Relaxed structures from a DFT study of interstitial C at the Si core of the basal 30° Shockley partial in SiC (P63mc)

They can include metastable forms and reference structures, such as a clean host or a free molecule. Learned potentials proposed many of the starting structures, and made any amorphous part.

The defect in the dipole's cell (C449Si448, charge +2), relaxed in r2SCAN:
897
Lattice="19.1785 -20.1684 -0.681 18.2296 20.1684 0.7312 0 0 12.3107" pbc="T T T"
C 20.69 -0.311 0.039
Si 17.134 0.314 0.048
C 15.388 -0.329 0.099
Si 11.864 0.267 0.053
C 17.282 -17.954 0.168
Si 20.844 -17.329 0.184
C 20.892 -15.439 0.24
Si 19.121 -14.805 0.248
Si 19.097 -4.729 0.24
C 19.043 -2.833 0.174
C 24.432 -2.791 0.218
Si 15.483 -2.217 0.203
Si 20.802 -2.2 0.155
Si 26.208 -2.134 0.236
C 15.56 -15.43 0.264
C 19.144 -12.91 0.283
C 24.504 -12.922 0.312
Si 15.592 -12.282 0.315
Si 20.929 -12.287 0.287
C 15.594 -10.401 0.321
C 20.934 -10.395 0.303
Si 17.371 -9.769 0.301
Si 22.714 -9.762 0.327
C 17.361 -7.877 0.288
C 22.705 -7.857 0.326
Si 15.581 -7.259 0.301
Si 20.915 -7.244 0.292
C 15.559 -5.374 0.277
C 20.892 -5.352 0.256
Si 13.778 -4.755 0.315
Si 24.47 -4.694 0.296
C 13.737 -2.862 0.281
Si 10.248 -2.317 0.339
C 13.81 -12.898 0.352
C 10.259 -10.391 0.423
C 26.289 -10.398 0.387
Si 12.039 -9.771 0.372
C 12.033 -7.892 0.356
Si 10.253 -7.284 0.417
Si 26.286 -7.211 0.401
C 10.248 -5.414 0.423
C 26.282 -5.286 0.376
Si 28.072 -9.767 0.451
C 28.068 -7.848 0.476
Si 8.479 -4.784 0.496
Si 29.903 -4.699 0.531
C 8.486 -2.907 0.535
C 31.677 -5.345 0.586
C 29.951 -2.796 0.577
Si 5.002 -2.22 0.646
Si 8.667 0.249 0.592
C 3.223 -2.844 0.659
Si 31.781 -2.192 0.66
C 5.077 -0.326 0.745
C 31.964 -0.297 0.768
Si 3.332 0.314 0.769
Si 35.443 0.325 0.809
Si 30.265 0.356 0.805
C 3.43 2.205 0.866
Si 7.053 2.789 0.936
Si 33.76 2.853 0.931
C 8.848 2.117 0.99
C 30.228 2.256 0.975
C 7.092 4.688 0.994
Si 5.307 5.341 0.96
Si 32.032 5.386 1.047
Si 7.114 7.862 1.041
Si 28.515 3.02 1.078
C 28.503 4.852 1.14
Si 10.698 5.299 1.123
C 10.69 7.216 1.125
Si 26.711 5.426 1.245
C 26.71 7.296 1.235
Si 12.472 7.855 1.207
Si 28.491 7.91 1.166
C 12.465 9.758 1.216
Si 24.927 10.401 1.229
C 24.93 12.279 1.223
Si 12.476 12.924 1.243
C 24.999 2.248 1.337
C 12.496 4.687 1.262
C 23.183 4.75 1.337
Si 16.073 5.353 1.335
C 16.052 7.249 1.287
C 21.385 7.265 1.317
Si 17.826 7.879 1.309
Si 23.153 7.899 1.291
C 17.819 9.768 1.294
C 23.151 9.775 1.269
Si 14.25 10.392 1.261
Si 19.597 10.401 1.294
C 14.255 12.295 1.278
C 19.605 12.294 1.299
Si 17.83 12.916 1.305
Si 23.16 12.909 1.269
C 17.856 14.807 1.332
C 23.176 14.791 1.299
Si 16.087 15.439 1.328
Si 21.413 15.432 1.333
C 14.337 2.192 1.432
C 19.698 2.217 1.449
Si 12.521 2.788 1.36
Si 17.907 2.841 1.442
Si 23.21 2.869 1.399
C 17.863 4.728 1.369
Si 21.399 5.376 1.356
C 16.138 17.337 1.381
Si 17.933 17.965 1.403
Si 25.029 0.362 1.472
C 18.016 19.861 1.477
C 18.047 -0.321 1.593
C 23.317 -0.297 1.569
Si 14.445 0.3 1.611
Si 19.786 0.323 1.56
C 19.939 -17.957 1.707
Si 18.179 -17.325 1.721
C 16.386 -2.846 1.742
C 21.719 -2.822 1.719
Si 18.138 -2.21 1.701
Si 23.478 -2.181 1.712
C 12.659 -0.35 1.701
C 18.221 -15.437 1.779
Si 16.456 -14.8 1.807
Si 21.798 -14.812 1.79
C 16.474 -12.91 1.844
C 21.822 -12.912 1.824
Si 18.257 -12.286 1.827
Si 23.609 -12.292 1.849
C 18.261 -10.399 1.838
Si 20.039 -9.767 1.839
C 14.694 -7.879 1.848
C 20.029 -7.87 1.831
Si 18.245 -7.252 1.822
C 18.221 -5.364 1.79
C 23.578 -5.329 1.834
Si 16.435 -4.738 1.8
Si 21.771 -4.72 1.791
Si 12.823 -2.233 1.813
Si 12.931 -12.267 1.904
C 12.93 -10.395 1.902
C 23.611 -10.392 1.871
Si 14.705 -9.767 1.864
Si 25.395 -9.759 1.917
C 25.388 -7.841 1.927
Si 12.913 -7.264 1.884
Si 23.595 -7.232 1.87
C 12.892 -5.379 1.87
Si 11.112 -4.757 1.945
Si 27.196 -4.649 1.918
C 27.208 -2.663 1.861
Si 9.366 -9.773 1.973
C 9.363 -7.9 1.962
Si 7.59 -7.276 2.022
Si 28.967 -7.222 2.031
C 7.598 -5.402 2.045
C 28.977 -5.304 2.045
C 11.065 -2.832 1.953
Si 5.84 -4.749 2.103
Si 32.59 -4.723 2.148
Si 7.666 -2.258 2.116
Si 29.102 -2.145 2.121
C 5.877 -2.856 2.16
C 32.643 -2.821 2.205
Si 2.354 -2.207 2.208
Si 34.45 -2.2 2.248
C 7.828 -0.366 2.195
Si 28.02 0.658 2.202
C 2.426 -0.312 2.285
C 29.52 -0.3 2.349
C 34.554 -0.305 2.34
Si 0.678 0.321 2.303
Si 6.029 0.289 2.274
Si 32.815 0.333 2.363
C 6.128 2.177 2.441
Si 4.349 2.822 2.423
C 32.866 2.222 2.463
Si 31.126 2.876 2.528
C 4.398 4.716 2.482
Si 9.78 2.729 2.62
C 9.792 4.649 2.626
C 31.136 4.757 2.591
Si 8.002 5.311 2.558
C 8.009 7.226 2.584
C 27.669 2.432 2.662
Si 29.388 5.435 2.677
C 29.383 7.302 2.696
Si 9.793 7.851 2.653
C 9.788 9.761 2.68
Si 11.57 10.395 2.745
Si 25.857 2.906 2.838
C 25.832 4.776 2.809
Si 13.393 5.332 2.803
C 13.375 7.234 2.762
C 24.047 7.277 2.827
Si 15.153 7.869 2.813
Si 25.818 7.907 2.781
C 15.145 9.762 2.807
C 20.487 9.771 2.832
C 25.817 9.775 2.76
Si 16.926 10.396 2.83
Si 22.263 10.404 2.812
C 11.57 12.308 2.768
C 16.934 12.294 2.84
C 22.269 12.29 2.811
Si 15.156 12.916 2.826
Si 20.497 12.916 2.838
C 11.606 2.138 2.901
C 15.189 4.716 2.874
C 20.524 4.737 2.907
Si 18.739 5.365 2.9
Si 24.053 5.396 2.858
C 18.721 7.257 2.856
Si 20.492 7.888 2.852
C 15.182 14.811 2.853
C 20.519 14.802 2.866
Si 18.754 15.437 2.881
C 18.799 17.331 2.935
C 17.032 2.208 2.99
C 22.346 2.23 2.958
Si 15.233 2.827 2.96
Si 20.56 2.852 2.974
C 15.397 -0.333 3.143
C 20.677 -0.314 3.123
Si 17.138 0.313 3.106
Si 22.406 0.34 3.091
Si 20.795 -2.202 3.236
C 25.75 -0.24 3.184
C 17.282 -17.955 3.25
Si 20.845 -17.33 3.26
C 15.561 -15.432 3.345
C 20.893 -15.439 3.317
Si 19.122 -14.805 3.325
C 20.89 -5.355 3.334
Si 19.094 -4.731 3.319
C 13.738 -2.866 3.338
C 19.038 -2.835 3.255
C 24.419 -2.781 3.3
Si 15.484 -2.221 3.268
Si 11.789 0.256 3.301
C 13.81 -12.901 3.431
C 19.144 -12.911 3.361
C 24.502 -12.919 3.39
Si 15.591 -12.283 3.392
Si 20.929 -12.287 3.365
C 15.594 -10.402 3.396
C 20.933 -10.395 3.381
Si 12.039 -9.772 3.448
Si 17.371 -9.77 3.378
Si 22.714 -9.763 3.404
C 12.033 -7.893 3.434
C 17.361 -7.878 3.365
C 22.704 -7.859 3.403
Si 15.581 -7.259 3.379
Si 20.914 -7.247 3.369
C 15.56 -5.375 3.352
C 26.281 -5.285 3.448
Si 13.779 -4.757 3.388
Si 24.465 -4.705 3.376
Si 26.219 -2.224 3.365
C 10.259 -10.392 3.504
C 26.289 -10.398 3.464
Si 28.072 -9.767 3.528
Si 10.253 -7.286 3.485
Si 26.285 -7.214 3.474
C 10.247 -5.417 3.493
C 28.067 -7.848 3.553
Si 8.476 -4.79 3.584
Si 29.902 -4.703 3.616
C 8.474 -2.917 3.646
Si 10.227 -2.315 3.599
C 27.028 0.132 3.569
C 31.676 -5.346 3.666
C 3.223 -2.844 3.731
C 29.951 -2.802 3.674
Si 5.003 -2.22 3.716
Si 31.779 -2.19 3.755
C 5.087 -0.326 3.788
Si 3.336 0.314 3.827
Si 8.594 0.264 3.841
C 31.944 -0.297 3.907
Si 35.444 0.323 3.899
Si 30.228 0.353 3.949
C 3.433 2.204 3.94
Si 7.039 2.805 4.02
Si 33.76 2.851 4.015
Si 5.303 5.346 4.038
C 8.813 2.14 4.086
C 30.243 2.244 4.072
C 7.084 4.699 4.073
Si 32.032 5.382 4.129
Si 7.113 7.862 4.118
C 10.217 -0.506 4.163
Si 28.527 2.969 4.198
C 28.501 4.819 4.233
Si 10.699 5.299 4.197
C 10.691 7.216 4.2
Si 28.491 7.908 4.248
C 12.502 4.691 4.333
Si 26.717 5.417 4.322
C 26.713 7.29 4.311
Si 12.473 7.854 4.284
C 12.465 9.758 4.293
C 23.151 9.774 4.346
Si 14.25 10.391 4.339
Si 24.927 10.401 4.306
C 24.931 12.28 4.3
Si 12.476 12.923 4.321
Si 23.16 12.91 4.345
C 24.968 2.244 4.423
Si 12.534 2.798 4.431
C 17.861 4.727 4.447
C 23.177 4.755 4.414
Si 16.071 5.352 4.413
Si 21.396 5.379 4.432
C 16.051 7.248 4.365
C 21.384 7.267 4.394
Si 17.826 7.879 4.387
Si 23.154 7.897 4.368
C 17.818 9.767 4.371
Si 19.597 10.401 4.372
C 14.255 12.294 4.356
C 19.605 12.293 4.377
Si 17.83 12.916 4.384
C 17.856 14.806 4.411
C 23.176 14.792 4.372
Si 16.088 15.438 4.408
Si 21.413 15.432 4.408
C 14.354 2.194 4.504
C 19.695 2.217 4.529
Si 17.904 2.839 4.521
Si 23.197 2.878 4.475
C 16.139 17.335 4.464
Si 17.933 17.965 4.484
Si 19.775 0.323 4.647
C 18.016 19.86 4.563
C 18.029 -0.32 4.676
C 23.231 -0.309 4.698
Si 14.53 0.3 4.673
Si 24.899 0.369 4.693
C 19.943 -17.958 4.785
Si 18.182 -17.326 4.8
C 16.375 -2.842 4.821
C 21.708 -2.83 4.797
Si 18.13 -2.209 4.781
Si 23.462 -2.189 4.816
C 12.844 -0.366 4.758
C 18.223 -15.437 4.857
Si 16.458 -14.8 4.885
Si 21.795 -14.808 4.868
C 16.475 -12.909 4.922
C 21.82 -12.91 4.902
Si 18.257 -12.286 4.905
Si 23.609 -12.292 4.927
C 18.261 -10.399 4.916
C 23.611 -10.392 4.949
Si 14.709 -9.774 4.941
Si 20.039 -9.767 4.917
C 14.705 -7.893 4.926
C 20.028 -7.87 4.909
Si 18.243 -7.252 4.9
Si 23.594 -7.234 4.947
C 12.926 -5.419 4.947
C 18.217 -5.364 4.868
C 23.576 -5.331 4.912
Si 16.429 -4.737 4.879
Si 21.767 -4.725 4.869
C 27.199 -2.733 4.943
Si 12.869 -2.26 4.887
Si 12.93 -12.271 4.983
C 12.929 -10.397 4.98
Si 25.394 -9.76 4.994
C 9.366 -7.892 5.04
C 25.388 -7.842 5.002
Si 12.929 -7.285 4.961
Si 11.152 -4.837 5.019
Si 27.191 -4.676 5.005
C 11.165 -3.008 5.022
Si 9.366 -9.769 5.051
Si 7.589 -7.277 5.101
Si 28.968 -7.23 5.11
C 7.59 -5.406 5.125
C 28.976 -5.317 5.125
Si 5.83 -4.755 5.181
Si 32.59 -4.726 5.228
C 5.845 -2.87 5.239
Si 7.603 -2.25 5.198
Si 29.056 -2.165 5.197
C 32.644 -2.828 5.291
Si 2.362 -2.208 5.286
Si 34.449 -2.202 5.331
C 7.616 -0.357 5.294
C 2.447 -0.312 5.362
C 29.228 -0.274 5.431
C 34.55 -0.306 5.43
Si 0.689 0.32 5.382
Si 5.932 0.305 5.365
Si 27.546 0.479 5.394
Si 32.81 0.332 5.456
C 6.104 2.191 5.521
Si 4.339 2.834 5.503
C 32.869 2.221 5.551
Si 31.128 2.873 5.611
C 4.392 4.724 5.56
Si 8.004 5.312 5.635
C 27.606 2.312 5.721
Si 9.799 2.742 5.688
C 9.797 4.656 5.703
C 31.137 4.753 5.674
C 8.009 7.226 5.662
Si 9.794 7.85 5.731
Si 29.383 5.42 5.758
C 13.373 7.232 5.841
C 29.38 7.291 5.777
C 9.788 9.76 5.757
C 25.818 9.775 5.837
Si 11.571 10.393 5.822
C 11.571 12.304 5.846
C 10.243 -0.515 5.901
Si 25.841 2.92 5.907
C 25.829 4.783 5.88
Si 13.39 5.329 5.884
Si 24.05 5.4 5.933
C 18.72 7.258 5.933
C 24.046 7.279 5.905
Si 15.152 7.868 5.891
Si 20.491 7.889 5.93
Si 25.819 7.904 5.856
C 15.144 9.762 5.885
C 20.487 9.772 5.91
Si 16.926 10.396 5.907
Si 22.263 10.404 5.889
C 16.933 12.293 5.918
C 22.27 12.291 5.888
Si 15.156 12.915 5.904
Si 20.498 12.916 5.915
C 15.182 14.809 5.932
C 20.521 14.803 5.944
C 11.636 2.157 5.961
C 22.341 2.232 6.041
Si 15.228 2.826 6.041
C 15.187 4.716 5.955
C 20.523 4.739 5.984
Si 18.738 5.366 5.977
Si 18.756 15.437 5.959
C 18.804 17.332 6.013
C 17.029 2.208 6.073
Si 20.558 2.855 6.054
C 20.664 -0.314 6.221
C 26.015 -0.261 6.177
Si 11.865 0.267 6.208
Si 17.131 0.314 6.206
Si 22.385 0.343 6.202
C 17.283 -17.954 6.33
Si 20.845 -17.329 6.339
C 19.038 -2.836 6.333
Si 20.794 -2.203 6.319
C 15.387 -0.329 6.255
C 15.563 -15.43 6.423
C 20.893 -15.438 6.395
Si 19.123 -14.804 6.403
C 19.145 -12.909 6.438
Si 20.93 -12.287 6.443
C 17.361 -7.877 6.444
Si 20.914 -7.246 6.449
C 15.559 -5.375 6.433
C 20.89 -5.354 6.414
Si 19.094 -4.731 6.397
C 13.737 -2.862 6.437
C 24.43 -2.794 6.372
Si 15.483 -2.218 6.359
Si 26.209 -2.146 6.411
C 13.812 -12.902 6.509
C 24.503 -12.923 6.468
Si 15.592 -12.283 6.471
C 15.594 -10.401 6.477
C 20.934 -10.395 6.459
C 26.288 -10.399 6.542
Si 12.037 -9.772 6.527
Si 17.371 -9.769 6.457
Si 22.714 -9.762 6.482
C 12.033 -7.893 6.511
C 22.705 -7.858 6.481
Si 15.58 -7.26 6.457
C 26.276 -5.302 6.528
Si 13.778 -4.755 6.471
Si 24.467 -4.7 6.453
Si 10.248 -2.317 6.494
C 10.258 -10.393 6.58
Si 28.072 -9.769 6.607
C 28.067 -7.852 6.631
Si 10.253 -7.284 6.572
Si 26.283 -7.22 6.554
C 10.249 -5.414 6.578
C 31.673 -5.347 6.744
Si 8.479 -4.784 6.651
Si 29.897 -4.706 6.693
C 8.486 -2.907 6.69
C 29.936 -2.799 6.745
Si 8.667 0.249 6.747
C 3.224 -2.844 6.814
Si 5.002 -2.22 6.802
Si 31.76 -2.192 6.827
C 5.079 -0.326 6.9
Si 3.334 0.314 6.925
C 31.862 -0.294 6.963
Si 35.443 0.324 6.976
Si 30.127 0.363 6.987
C 3.432 2.205 7.021
C 8.848 2.117 7.145
C 30.217 2.239 7.144
Si 7.053 2.789 7.091
Si 33.761 2.853 7.094
C 7.092 4.688 7.149
Si 5.307 5.34 7.115
Si 28.493 2.914 7.247
Si 32.033 5.382 7.206
Si 7.113 7.861 7.196
C 28.481 4.778 7.301
Si 10.697 5.299 7.278
C 10.69 7.215 7.28
Si 28.489 7.907 7.323
C 12.496 4.687 7.417
Si 26.711 5.414 7.396
C 16.052 7.249 7.443
C 26.712 7.287 7.389
Si 12.472 7.855 7.362
Si 23.153 7.899 7.445
C 12.465 9.757 7.371
C 17.819 9.768 7.449
C 23.151 9.775 7.423
Si 14.25 10.391 7.417
Si 19.597 10.401 7.45
Si 24.927 10.4 7.383
C 14.254 12.294 7.434
C 24.93 12.279 7.378
Si 12.475 12.921 7.399
Si 23.16 12.909 7.424
C 24.992 2.265 7.49
Si 12.52 2.788 7.515
C 17.862 4.729 7.525
C 23.181 4.756 7.49
Si 16.072 5.353 7.49
Si 21.397 5.379 7.51
C 21.384 7.266 7.471
Si 17.826 7.879 7.464
C 19.605 12.293 7.454
Si 17.831 12.916 7.461
C 17.856 14.805 7.489
C 23.176 14.791 7.454
Si 16.088 15.437 7.485
Si 21.414 15.432 7.488
C 16.14 17.334 7.542
C 14.337 2.192 7.588
C 19.694 2.218 7.608
Si 17.905 2.842 7.599
Si 23.205 2.877 7.551
Si 17.934 17.964 7.562
C 18.017 19.86 7.639
C 23.361 -0.29 7.74
Si 19.774 0.324 7.731
Si 25.087 0.39 7.659
C 18.039 -0.321 7.757
Si 14.443 0.301 7.767
C 19.942 -17.956 7.862
Si 18.183 -17.322 7.876
C 18.224 -15.434 7.934
Si 21.799 -14.812 7.945
C 18.221 -5.364 7.947
Si 21.775 -4.719 7.947
C 16.385 -2.846 7.899
C 21.726 -2.818 7.874
Si 18.136 -2.21 7.859
Si 23.493 -2.183 7.88
C 12.658 -0.35 7.856
Si 16.46 -14.797 7.962
C 16.477 -12.908 7.999
C 21.822 -12.912 7.979
Si 18.258 -12.285 7.983
Si 23.609 -12.292 8.004
C 18.262 -10.398 7.993
C 23.611 -10.393 8.027
Si 14.704 -9.769 8.019
Si 20.04 -9.766 7.995
C 14.693 -7.88 8.004
C 20.029 -7.87 7.988
Si 12.912 -7.264 8.039
Si 18.245 -7.252 7.978
Si 23.595 -7.233 8.026
C 12.892 -5.379 8.025
C 23.579 -5.332 7.991
Si 16.434 -4.739 7.956
C 27.19 -2.734 8.004
Si 12.823 -2.233 7.968
Si 12.928 -12.272 8.057
C 12.927 -10.399 8.057
Si 9.365 -9.772 8.127
Si 25.394 -9.761 8.073
C 9.363 -7.9 8.116
C 25.387 -7.845 8.083
Si 11.111 -4.757 8.101
Si 27.185 -4.673 8.074
C 11.064 -2.832 8.108
Si 7.59 -7.275 8.177
Si 28.967 -7.229 8.188
C 7.598 -5.401 8.2
C 28.973 -5.316 8.201
Si 5.84 -4.749 8.258
Si 32.587 -4.724 8.303
C 5.878 -2.856 8.316
Si 7.666 -2.258 8.271
Si 29.024 -2.18 8.269
C 7.829 -0.366 8.35
C 32.636 -2.823 8.361
Si 2.356 -2.208 8.364
Si 34.443 -2.201 8.404
C 2.43 -0.312 8.44
Si 6.03 0.289 8.429
C 29.161 -0.273 8.491
C 34.527 -0.303 8.495
Si 0.684 0.322 8.457
Si 32.775 0.336 8.513
C 6.129 2.177 8.597
C 32.855 2.223 8.621
Si 4.35 2.822 8.579
C 4.398 4.716 8.638
Si 31.113 2.874 8.682
C 31.132 4.753 8.746
Si 8.002 5.311 8.713
C 8.009 7.226 8.74
C 27.592 2.328 8.833
Si 9.78 2.729 8.776
C 9.791 4.649 8.781
Si 29.375 5.411 8.824
C 29.377 7.285 8.846
Si 9.793 7.85 8.809
C 9.788 9.759 8.835
Si 27.607 0.536 8.868
C 13.375 7.234 8.917
Si 25.818 7.905 8.934
C 25.817 9.774 8.913
Si 11.571 10.392 8.9
C 11.57 12.304 8.924
Si 25.821 2.932 9
C 15.189 4.717 9.03
C 25.827 4.789 8.962
Si 13.393 5.332 8.959
Si 24.047 5.403 9.012
C 18.721 7.258 9.011
C 24.045 7.281 8.983
Si 15.153 7.869 8.969
Si 20.492 7.888 9.007
C 15.144 9.762 8.962
C 20.487 9.771 8.987
Si 16.926 10.396 8.985
Si 22.262 10.404 8.967
C 16.933 12.293 8.995
C 22.27 12.29 8.966
Si 15.156 12.915 8.982
Si 20.498 12.916 8.993
C 15.181 14.81 9.009
C 20.52 14.801 9.021
Si 18.755 15.436 9.036
C 11.605 2.138 9.057
C 17.03 2.209 9.147
C 22.35 2.233 9.112
Si 15.231 2.827 9.116
Si 20.563 2.853 9.129
C 20.525 4.739 9.062
Si 18.74 5.365 9.055
C 18.802 17.33 9.09
Si 22.435 0.342 9.247
C 15.393 -0.333 9.3
C 20.695 -0.309 9.279
C 26.047 -0.265 9.259
Si 17.133 0.313 9.265
C 17.282 -17.952 9.401
Si 20.847 -17.329 9.415
C 19.044 -2.832 9.411
Si 15.483 -2.221 9.424
Si 20.804 -2.198 9.392
C 15.562 -15.427 9.496
C 20.894 -15.439 9.473
Si 19.123 -14.804 9.48
C 19.145 -12.909 9.516
C 24.501 -12.92 9.545
Si 15.592 -12.282 9.546
Si 20.93 -12.287 9.52
C 20.934 -10.395 9.536
Si 17.371 -9.769 9.533
C 17.361 -7.877 9.52
Si 15.581 -7.259 9.534
Si 20.915 -7.244 9.526
C 15.56 -5.375 9.508
C 20.893 -5.351 9.491
Si 13.778 -4.757 9.544
Si 19.097 -4.728 9.475
Si 24.472 -4.698 9.53
C 13.737 -2.867 9.494
C 24.441 -2.789 9.45
Si 26.228 -2.161 9.488
Si 11.788 0.257 9.457
C 13.811 -12.899 9.583
C 15.594 -10.401 9.551
C 26.289 -10.399 9.62
Si 12.038 -9.771 9.603
Si 22.715 -9.762 9.56
C 12.033 -7.892 9.588
C 22.705 -7.858 9.56
Si 10.253 -7.285 9.64
Si 26.285 -7.217 9.632
C 10.247 -5.416 9.648
C 26.28 -5.299 9.606
C 10.258 -10.391 9.655
Si 28.072 -9.769 9.684
C 28.067 -7.852 9.709
Si 8.476 -4.79 9.74
C 31.672 -5.344 9.819
Si 29.895 -4.7 9.769
C 8.474 -2.917 9.801
C 29.929 -2.788 9.817
Si 10.227 -2.315 9.755
C 3.224 -2.844 9.886
Si 5.004 -2.22 9.871
Si 31.754 -2.191 9.899
C 5.088 -0.326 9.943
C 31.852 -0.29 10.03
Si 3.338 0.314 9.982
Si 8.594 0.264 9.997
Si 35.446 0.326 10.04
Si 30.12 0.378 10.101
C 3.434 2.204 10.096
C 8.813 2.14 10.241
C 30.208 2.253 10.22
Si 7.039 2.805 10.176
Si 33.76 2.857 10.162
C 7.084 4.698 10.229
Si 5.303 5.346 10.194
C 10.217 -0.506 10.319
Si 32.032 5.386 10.277
Si 7.113 7.861 10.274
Si 28.488 2.949 10.362
C 28.486 4.803 10.378
Si 10.699 5.299 10.353
C 10.691 7.215 10.356
Si 12.473 7.854 10.44
Si 28.489 7.91 10.395
C 12.465 9.757 10.449
C 12.502 4.691 10.489
Si 26.71 5.423 10.478
C 16.051 7.248 10.521
C 21.384 7.267 10.549
C 26.711 7.293 10.467
Si 17.826 7.879 10.542
Si 23.152 7.9 10.523
C 17.819 9.767 10.527
C 23.151 9.776 10.501
Si 14.249 10.391 10.494
Si 19.597 10.401 10.527
Si 24.927 10.401 10.46
C 14.253 12.295 10.511
C 19.605 12.293 10.532
C 24.931 12.28 10.454
Si 12.474 12.923 10.476
Si 17.831 12.916 10.539
Si 23.16 12.91 10.5
C 23.176 14.792 10.527
C 24.986 2.261 10.569
Si 12.533 2.799 10.587
Si 23.206 2.875 10.628
C 17.862 4.728 10.602
C 23.18 4.756 10.569
Si 16.072 5.352 10.568
Si 21.398 5.379 10.588
C 17.856 14.805 10.566
Si 16.088 15.438 10.561
Si 21.414 15.432 10.563
C 16.141 17.334 10.614
Si 17.934 17.965 10.636
Si 25.071 0.38 10.738
C 14.353 2.194 10.66
C 19.698 2.217 10.684
Si 17.905 2.839 10.676
C 18.018 19.861 10.71
C 18.032 -0.318 10.829
C 23.349 -0.291 10.796
Si 14.528 0.3 10.829
Si 19.782 0.323 10.796
C 19.943 -17.957 10.939
C 21.727 -2.819 10.95
Si 18.133 -2.208 10.934
C 12.843 -0.366 10.914
Si 18.182 -17.324 10.952
C 18.223 -15.436 11.011
Si 16.458 -14.798 11.039
Si 21.795 -14.808 11.024
C 18.218 -5.362 11.023
Si 16.43 -4.736 11.033
Si 21.776 -4.718 11.023
C 16.377 -2.841 10.976
Si 12.868 -2.26 11.042
Si 23.493 -2.18 10.951
C 16.475 -12.908 11.077
C 21.82 -12.91 11.058
Si 12.932 -12.266 11.134
Si 18.257 -12.285 11.06
Si 23.609 -12.292 11.083
C 12.93 -10.394 11.134
C 18.261 -10.398 11.071
C 23.611 -10.391 11.105
Si 14.71 -9.773 11.097
Si 20.039 -9.766 11.073
C 14.705 -7.892 11.081
C 20.029 -7.869 11.064
Si 12.929 -7.284 11.117
Si 18.243 -7.251 11.055
Si 23.596 -7.231 11.103
C 12.926 -5.418 11.103
C 23.58 -5.331 11.068
C 27.198 -2.729 11.087
Si 9.367 -9.769 11.205
Si 25.395 -9.759 11.151
C 9.366 -7.892 11.195
C 25.389 -7.841 11.162
Si 11.152 -4.837 11.175
Si 27.191 -4.665 11.152
C 11.165 -3.008 11.178
Si 7.589 -7.277 11.256
Si 28.968 -7.226 11.264
C 7.59 -5.406 11.28
C 28.976 -5.314 11.279
Si 5.83 -4.755 11.337
Si 32.59 -4.724 11.377
C 5.845 -2.87 11.395
C 32.644 -2.825 11.428
Si 7.603 -2.25 11.353
Si 2.362 -2.207 11.441
Si 29.034 -2.156 11.356
Si 34.449 -2.2 11.474
C 7.616 -0.357 11.45
C 2.447 -0.312 11.516
Si 0.689 0.32 11.533
Si 5.932 0.305 11.52
C 29.183 -0.257 11.599
C 34.553 -0.304 11.554
Si 32.817 0.341 11.567
C 6.104 2.191 11.677
C 32.864 2.228 11.689
Si 4.339 2.834 11.659
C 4.392 4.724 11.716
Si 9.799 2.742 11.844
Si 31.124 2.885 11.752
C 31.136 4.762 11.819
Si 8.004 5.312 11.79
C 8.009 7.226 11.818
C 27.595 2.383 11.902
C 9.797 4.656 11.858
Si 29.386 5.439 11.893
C 29.382 7.303 11.92
Si 9.794 7.85 11.886
C 9.788 9.76 11.913
C 25.823 4.797 12.041
Si 13.391 5.329 12.04
C 13.374 7.232 11.996
Si 15.153 7.868 12.047
Si 25.817 7.908 12.012
C 15.144 9.762 12.04
C 25.818 9.778 11.992
Si 11.571 10.393 11.978
Si 22.263 10.404 12.045
C 11.57 12.305 12.002
C 22.271 12.291 12.044
C 10.243 -0.515 12.057
C 11.636 2.157 12.116
Si 25.834 2.938 12.067
C 15.188 4.716 12.11
C 20.526 4.738 12.14
Si 18.741 5.365 12.133
Si 24.047 5.405 12.09
C 18.721 7.257 12.089
C 24.043 7.283 12.061
Si 20.492 7.888 12.086
C 20.487 9.771 12.066
Si 16.926 10.396 12.063
C 16.933 12.293 12.073
Si 15.156 12.915 12.059
Si 20.498 12.916 12.071
C 15.182 14.81 12.085
C 20.521 14.803 12.099
Si 18.755 15.437 12.114
C 17.03 2.208 12.227
C 22.353 2.23 12.19
Si 15.229 2.826 12.196
Si 20.565 2.852 12.207
C 18.804 17.332 12.167
C 25.967 -0.27 12.274
Si 22.426 0.339 12.31
Si 27.623 0.563 12.255
